Relaxed surfaces of Pt5Ge2 (C2/c)

Miller indices refer to the conventional cell with roughly a = 10.9 Å, b = 5.7 Å, c = 7.5 Å, beta = 95.8°. A slab's termination, or an adsorbate's site, needn't be the most stable one. Unless it was free, the lattice is the bulk crystal's, which may come from another functional.

A (010) slab (12 Ge and 30 Pt atoms), relaxed in RPBE:
42
Lattice="7.5804 0 0 1.1071 10.9538 0 0 0 21.7071" pbc="T T F"
Ge 5.864 2.015 7.199
Ge 6.614 8.939 7.199
Pt 2.449 5.477 7.462
Pt 7.495 4.207 7.796
Pt 4.982 6.747 7.796
Pt 4.688 4.037 7.934
Pt 7.79 6.916 7.934
Pt 0.544 1.381 8.056
Pt 4.353 9.573 8.056
Pt 3.422 1.432 8.205
Pt 1.475 9.522 8.205
Pt 5.685 0 8.76
Ge 2.13 3.447 8.806
Ge 2.768 7.507 8.806
Ge 6.2 3.695 9.919
Ge 6.278 7.258 9.919
Pt 1.895 0 10.052
Pt 7.086 1.507 10.688
Pt 5.391 9.447 10.688
Pt 3.829 4.163 10.773
Pt 1.068 6.791 10.773
Pt 4.305 1.314 10.934
Pt 8.173 9.64 10.934
Pt 1.048 3.97 11.019
Pt 3.85 6.984 11.019
Pt 6.239 5.477 11.656
Ge 1.934 1.782 11.788
Ge 2.963 9.172 11.788
Ge 6.004 2.03 12.901
Pt 2.449 5.477 12.947
Ge 6.473 8.924 12.901
Pt 4.712 4.045 13.502
Pt 7.766 6.909 13.502
Pt 7.59 4.096 13.651
Pt 4.888 6.858 13.651
Pt 3.446 1.439 13.773
Pt 1.452 9.514 13.773
Pt 0.638 1.27 13.911
Pt 4.259 9.684 13.911
Pt 5.685 0 14.245
Ge 2.27 3.462 14.508
Ge 2.627 7.492 14.508

A (010) slab with H added as an adsorbate (12 Ge, 1 H and 30 Pt atoms), relaxed in RPBE with the first 23 atoms held:
43
Lattice="7.5804 0 0 1.1071 10.9538 0 0 0 21.7071" pbc="T T F"
Ge 5.864 2.015 5.949
Ge 6.614 8.939 5.949
Pt 2.449 5.477 6.212
Pt 7.495 4.207 6.546
Pt 4.982 6.747 6.546
Pt 4.688 4.037 6.684
Pt 7.79 6.916 6.684
Pt 0.544 1.381 6.806
Pt 4.353 9.573 6.806
Pt 3.422 1.432 6.955
Pt 1.475 9.522 6.955
Pt 5.685 0 7.51
Ge 2.13 3.447 7.556
Ge 2.768 7.507 7.556
Ge 6.2 3.695 8.669
Ge 6.278 7.258 8.669
Pt 1.895 0 8.802
Pt 7.086 1.507 9.438
Pt 5.391 9.447 9.438
Pt 3.829 4.163 9.523
Pt 1.068 6.791 9.523
Pt 4.305 1.314 9.684
Pt 8.173 9.64 9.684
Pt 1.046 3.97 9.764
Pt 3.86 6.98 9.773
Pt 6.24 5.475 10.414
Ge 1.931 1.78 10.535
Ge 2.972 9.17 10.543
Ge 6.544 9 11.631
Ge 6.017 2.04 11.654
Pt 2.435 5.511 11.672
Pt 4.694 4.043 12.243
Pt 7.727 6.902 12.314
Pt 7.602 4.064 12.39
Pt 3.463 1.435 12.509
Pt 4.878 6.824 12.47
Pt 1.486 9.531 12.545
Pt 4.299 9.68 12.639
Pt 0.666 1.276 12.674
Pt 5.717 0.032 13.025
Ge 2.297 3.476 13.238
Ge 2.625 7.495 13.266
H 6.394 6.82 13.42

A (010) slab with H added as an adsorbate (12 Ge, 1 H and 30 Pt atoms), relaxed in RPBE with the first 23 atoms held:
43
Lattice="7.5804 0 0 1.1071 10.9538 0 0 0 21.7071" pbc="T T F"
Ge 5.864 2.015 5.949
Ge 6.614 8.939 5.949
Pt 2.449 5.477 6.212
Pt 7.495 4.207 6.546
Pt 4.982 6.747 6.546
Pt 4.688 4.037 6.684
Pt 7.79 6.916 6.684
Pt 0.544 1.381 6.806
Pt 4.353 9.573 6.806
Pt 3.422 1.432 6.955
Pt 1.475 9.522 6.955
Pt 5.685 0 7.51
Ge 2.13 3.447 7.556
Ge 2.768 7.507 7.556
Ge 6.2 3.695 8.669
Ge 6.278 7.258 8.669
Pt 1.895 0 8.802
Pt 7.086 1.507 9.438
Pt 5.391 9.447 9.438
Pt 3.829 4.163 9.523
Pt 1.068 6.791 9.523
Pt 4.305 1.314 9.684
Pt 8.173 9.64 9.684
Pt 1.042 3.967 9.769
Pt 3.859 6.977 9.756
Pt 6.244 5.473 10.405
Ge 1.943 1.786 10.54
Ge 2.965 9.158 10.524
Ge 5.965 2.017 11.65
Pt 2.446 5.484 11.679
Ge 6.473 8.9 11.652
Pt 4.697 4.036 12.241
Pt 7.771 6.899 12.262
Pt 7.567 4.105 12.412
Pt 4.887 6.84 12.392
Pt 1.457 9.525 12.491
Pt 0.584 1.263 12.631
Pt 3.397 1.439 12.563
Pt 4.242 9.631 12.733
Pt 6.801 10.927 13.04
Ge 2.242 3.476 13.237
Ge 2.624 7.493 13.264
H 5.177 10.91 13.745

A (010) slab with H added as an adsorbate (12 Ge, 1 H and 30 Pt atoms), relaxed in RPBE with the first 23 atoms held:
43
Lattice="7.5804 0 0 1.1071 10.9538 0 0 0 21.7071" pbc="T T F"
Ge 5.864 2.015 5.949
Ge 6.614 8.939 5.949
Pt 2.449 5.477 6.212
Pt 7.495 4.207 6.546
Pt 4.982 6.747 6.546
Pt 4.688 4.037 6.684
Pt 7.79 6.916 6.684
Pt 0.544 1.381 6.806
Pt 4.353 9.573 6.806
Pt 3.422 1.432 6.955
Pt 1.475 9.522 6.955
Pt 5.685 0 7.51
Ge 2.13 3.447 7.556
Ge 2.768 7.507 7.556
Ge 6.2 3.695 8.669
Ge 6.278 7.258 8.669
Pt 1.895 0 8.802
Pt 7.086 1.507 9.438
Pt 5.391 9.447 9.438
Pt 3.829 4.163 9.523
Pt 1.068 6.791 9.523
Pt 4.305 1.314 9.684
Pt 8.173 9.64 9.684
Pt 1.045 3.977 9.754
Pt 3.853 6.977 9.754
Pt 6.239 5.477 10.407
Ge 1.965 1.807 10.501
Ge 2.932 9.147 10.501
Ge 6.104 2.272 11.634
Ge 6.373 8.681 11.634
Pt 2.449 5.477 11.663
Pt 4.678 4.103 12.301
Pt 7.799 6.851 12.301
Pt 7.648 4.119 12.429
Pt 4.829 6.835 12.429
Pt 5.685 0 12.465
Pt 3.425 1.479 12.493
Pt 1.472 9.475 12.493
Pt 0.666 1.241 12.564
Pt 4.231 9.713 12.564
Ge 2.303 3.492 13.307
Ge 2.595 7.462 13.307
H 5.685 0 14.022

A (010) slab with S added as an adsorbate (12 Ge, 30 Pt and 1 S atoms), relaxed in RPBE with the first 23 atoms held:
43
Lattice="7.5804 0 0 1.1071 10.9538 0 0 0 21.7071" pbc="T T F"
Ge 5.864 2.015 5.949
Ge 6.614 8.939 5.949
Pt 2.449 5.477 6.212
Pt 7.495 4.207 6.546
Pt 4.982 6.747 6.546
Pt 4.688 4.037 6.684
Pt 7.79 6.916 6.684
Pt 0.544 1.381 6.806
Pt 4.353 9.573 6.806
Pt 3.422 1.432 6.955
Pt 1.475 9.522 6.955
Pt 5.685 0 7.51
Ge 2.13 3.447 7.556
Ge 2.768 7.507 7.556
Ge 6.2 3.695 8.669
Ge 6.278 7.258 8.669
Pt 1.895 0 8.802
Pt 7.086 1.507 9.438
Pt 5.391 9.447 9.438
Pt 3.829 4.163 9.523
Pt 1.068 6.791 9.523
Pt 4.305 1.314 9.684
Pt 8.173 9.64 9.684
Pt 1.049 3.968 9.801
Pt 3.849 6.986 9.801
Pt 6.239 5.477 10.356
Ge 1.928 1.78 10.53
Ge 2.97 9.174 10.531
Ge 5.997 1.972 11.647
Ge 6.477 8.977 11.647
Pt 2.449 5.477 11.692
Pt 4.757 4.076 12.345
Pt 7.721 6.876 12.348
Pt 3.471 1.456 12.484
Pt 7.638 3.991 12.473
Pt 4.84 6.962 12.474
Pt 1.423 9.497 12.484
Pt 0.674 1.224 12.648
Pt 4.22 9.729 12.65
Pt 6.79 10.952 13.059
Ge 2.363 3.463 13.299
Ge 2.535 7.492 13.301
S 6.239 5.476 13.649

A (010) slab with S added as an adsorbate (12 Ge, 30 Pt and 1 S atoms), relaxed in RPBE with the first 23 atoms held:
43
Lattice="7.5804 0 0 1.1071 10.9538 0 0 0 21.7071" pbc="T T F"
Ge 5.864 2.015 5.949
Ge 6.614 8.939 5.949
Pt 2.449 5.477 6.212
Pt 7.495 4.207 6.546
Pt 4.982 6.747 6.546
Pt 4.688 4.037 6.684
Pt 7.79 6.916 6.684
Pt 0.544 1.381 6.806
Pt 4.353 9.573 6.806
Pt 3.422 1.432 6.955
Pt 1.475 9.522 6.955
Pt 5.685 0 7.51
Ge 2.13 3.447 7.556
Ge 2.768 7.507 7.556
Ge 6.2 3.695 8.669
Ge 6.278 7.258 8.669
Pt 1.895 0 8.802
Pt 7.086 1.507 9.438
Pt 5.391 9.447 9.438
Pt 3.829 4.163 9.523
Pt 1.068 6.791 9.523
Pt 4.305 1.314 9.684
Pt 8.173 9.64 9.684
Pt 1.028 3.979 9.747
Pt 3.868 6.969 9.747
Pt 6.236 5.479 10.392
Ge 1.959 1.817 10.515
Ge 2.93 9.128 10.501
Ge 5.858 1.952 11.627
Pt 2.449 5.466 11.625
Ge 6.668 9.014 11.628
Pt 4.7 4.016 12.253
Pt 7.777 6.927 12.257
Pt 7.569 4.169 12.391
Pt 4.901 6.766 12.407
Pt 3.385 1.435 12.606
Pt 1.542 9.508 12.616
Pt 4.407 9.504 12.593
Pt 0.528 1.457 12.667
Pt 5.703 0.01 13.099
Ge 2.277 3.575 13.296
Ge 2.616 7.355 13.29
S 3.034 10.93 13.883
